Relaxed crystal structures

La6B2C3Br3 (P2/m), relaxed in r2SCAN:
{"group": "P2/m", "cell": {"a": 8.777, "b": 3.908, "c": 10.404, "beta": 113.05}, "sites": [["La", "2m", 0.128, 0, 0.2755], ["La", "2m", 0.4447, 0, 0.6633], ["La", "2n", 0.2127, 0.5, 0.0173], ["B", "2n", 0.4107, 0.5, 0.4329], ["C", "1a", 0, 0, 0], ["C", "2n", 0.3348, 0.5, 0.275], ["Br", "1d", 0.5, 0, 0], ["Br", "2n", 0.1502, 0.5, 0.6865]]}

YNiBC (P4/nmm), relaxed in r2SCAN:
{"group": "P4/nmm", "origin": 2, "cell": {"a": 3.574, "c": 7.537}, "sites": [["Y", "2c", 0.25, 0.25, 0.1657], ["Ni", "2b", 0.75, 0.25, 0.5], ["B", "2c", 0.25, 0.25, 0.6438], ["C", "2c", 0.25, 0.25, 0.8418]]}

YCoBC (P4/nmm), relaxed in r2SCAN:
{"group": "P4/nmm", "origin": 2, "cell": {"a": 3.532, "c": 7.771}, "sites": [["Y", "2c", 0.25, 0.25, 0.163], ["Co", "2b", 0.75, 0.25, 0.5], ["B", "2c", 0.25, 0.25, 0.6555], ["C", "2c", 0.25, 0.25, 0.8474]]}

Nb4BCS2 (P-3m1), relaxed in r2SCAN:
{"group": "P-3m1", "cell": {"a": 3.352, "c": 11.53}, "sites": [["C", "1a", 0, 0, 0], ["B", "1b", 0, 0, 0.5], ["Nb", "2d", "1/3", "2/3", 0.0931], ["Nb", "2d", "1/3", "2/3", 0.3994], ["S", "2d", "2/3", "1/3", 0.2474]]}

Y4BCF4 (P-3m1), relaxed in r2SCAN:
{"group": "P-3m1", "cell": {"a": 3.684, "c": 12.986}, "sites": [["C", "1a", 0, 0, 0], ["B", "1b", 0, 0, 0.5], ["Y", "2d", "1/3", "2/3", 0.104], ["Y", "2d", "2/3", "1/3", 0.3806], ["F", "2d", "2/3", "1/3", 0.1879], ["F", "2d", "1/3", "2/3", 0.2972]]}

Sc3BCF (P-3m1), relaxed in r2SCAN:
{"group": "P-3m1", "cell": {"a": 3.263, "c": 18.575}, "sites": [["B", "2d", "1/3", "2/3", 0.0013], ["Sc", "2c", 0, 0, 0.0917], ["Sc", "2d", "1/3", "2/3", 0.2501], ["C", "2c", 0, 0, 0.3158], ["Sc", "2d", "2/3", "1/3", 0.3849], ["F", "2d", "1/3", "2/3", 0.4448]]}

Y4BCF (R-3m), relaxed in r2SCAN:
{"group": "R-3m", "cell": {"a": 3.554, "c": 76.6}, "sites": [["B", "6c", 0, 0, 0.3337], ["Y", "6c", 0, 0, 0.0239], ["Y", "6c", 0, 0, 0.3972], ["Y", "6c", 0, 0, 0.1063], ["C", "6c", 0, 0, 0.4572], ["Y", "6c", 0, 0, 0.1914], ["F", "6c", 0, 0, 0.1567]]}

Y3BCF (P-3m1), relaxed in r2SCAN:
{"group": "P-3m1", "cell": {"a": 3.547, "c": 19.666}, "sites": [["B", "2d", "1/3", "2/3", 0.0009], ["Y", "2c", 0, 0, 0.0923], ["Y", "2d", "1/3", "2/3", 0.2643], ["C", "2c", 0, 0, 0.3328], ["Y", "2d", "2/3", "1/3", 0.4035], ["F", "2d", "1/3", "2/3", 0.4611]]}

Y4BCF (R-3m), relaxed in PBEsol:
{"group": "R-3m", "cell": {"a": 3.498, "c": 76.128}, "sites": [["B", "6c", 0, 0, 0.3338], ["Y", "6c", 0, 0, 0.0238], ["Y", "6c", 0, 0, 0.3964], ["Y", "6c", 0, 0, 0.1054], ["C", "6c", 0, 0, 0.4562], ["Y", "6c", 0, 0, 0.1922], ["F", "6c", 0, 0, 0.1561]]}

Lu5BCF (P-3m1), relaxed in r2SCAN:
{"group": "P-3m1", "cell": {"a": 3.439, "c": 30.253}, "sites": [["B", "2d", "1/3", "2/3", 0.0012], ["Lu", "2c", 0, 0, 0.059], ["Lu", "2d", "1/3", "2/3", 0.1552], ["Lu", "2c", 0, 0, 0.2465], ["Lu", "2d", "1/3", "2/3", 0.3483], ["C", "2c", 0, 0, 0.3913], ["Lu", "2d", "2/3", "1/3", 0.4353], ["F", "2d", "1/3", "2/3", 0.4732]]}

Sc8B2C3 (R-3m), relaxed in r2SCAN:
{"group": "R-3m", "cell": {"a": 3.286, "c": 68.898}, "sites": [["B", "6c", 0, 0, 0.3337], ["Sc", "6c", 0, 0, 0.0247], ["Sc", "6c", 0, 0, 0.4007], ["C", "6c", 0, 0, 0.0854], ["Sc", "6c", 0, 0, 0.2301], ["Sc", "6c", 0, 0, 0.1487], ["C", "3b", 0, 0, 0.5]]}

Sc3BC (R-3m), relaxed in r2SCAN:
{"group": "R-3m", "cell": {"a": 3.274, "c": 51.987}, "sites": [["B", "6c", 0, 0, 0.3338], ["Sc", "6c", 0, 0, 0.0328], ["Sc", "6c", 0, 0, 0.4228], ["C", "6c", 0, 0, 0.1132], ["Sc", "6c", 0, 0, 0.1962]]}

Sc9B4C3 (R-3m), relaxed in r2SCAN:
{"group": "R-3m", "cell": {"a": 3.256, "c": 79.662}, "sites": [["Sc", "3a", 0, 0, 0], ["B", "6c", 0, 0, 0.3556], ["B", "6c", 0, 0, 0.3113], ["Sc", "6c", 0, 0, 0.0432], ["Sc", "6c", 0, 0, 0.4138], ["C", "6c", 0, 0, 0.0961], ["Sc", "6c", 0, 0, 0.2217], ["Sc", "6c", 0, 0, 0.151], ["C", "3b", 0, 0, 0.5]]}

Sc4B3C (R-3m), relaxed in r2SCAN:
{"group": "R-3m", "cell": {"a": 3.221, "c": 73.373}, "sites": [["B", "6c", 0, 0, 0.3333], ["Sc", "6c", 0, 0, 0.0237], ["B", "6c", 0, 0, 0.3814], ["B", "6c", 0, 0, 0.2854], ["Sc", "6c", 0, 0, 0.0709], ["Sc", "6c", 0, 0, 0.445], ["C", "6c", 0, 0, 0.1286], ["Sc", "6c", 0, 0, 0.1876]]}

Sc4B3C (Cmcm), relaxed in r2SCAN:
{"group": "Cmcm", "cell": {"a": 3.45, "b": 38.964, "c": 3.201}, "sites": [["B", "4c", 0, 0.0116, 0.25], ["B", "4c", 0, 0.0581, 0.25], ["B", "4c", 0, 0.919, 0.25], ["Sc", "4c", 0, 0.4647, 0.25], ["Sc", "4c", 0, 0.6049, 0.25], ["Sc", "4c", 0, 0.837, 0.25], ["Sc", "4c", 0, 0.7209, 0.25], ["C", "4c", 0, 0.6638, 0.25]]}
